Relaxed crystal structures

NaGaSn2N4 (I-42m), relaxed in r2SCAN:
{"group": "I-42m", "cell": {"a": 4.912, "c": 9.338}, "sites": [["Na", "2a", 0, 0, 0], ["Sn", "4d", 0, 0.5, 0.25], ["Ga", "2b", 0, 0, 0.5], ["N", "8i", 0.2798, 0.2798, 0.1288]]}

MgGa2HfN4 (I-42m), relaxed in r2SCAN:
{"group": "I-42m", "cell": {"a": 4.648, "c": 9.358}, "sites": [["Mg", "2a", 0, 0, 0], ["Ga", "4d", 0, 0.5, 0.25], ["Hf", "2b", 0, 0, 0.5], ["N", "8i", 0.2523, 0.2523, 0.132]]}
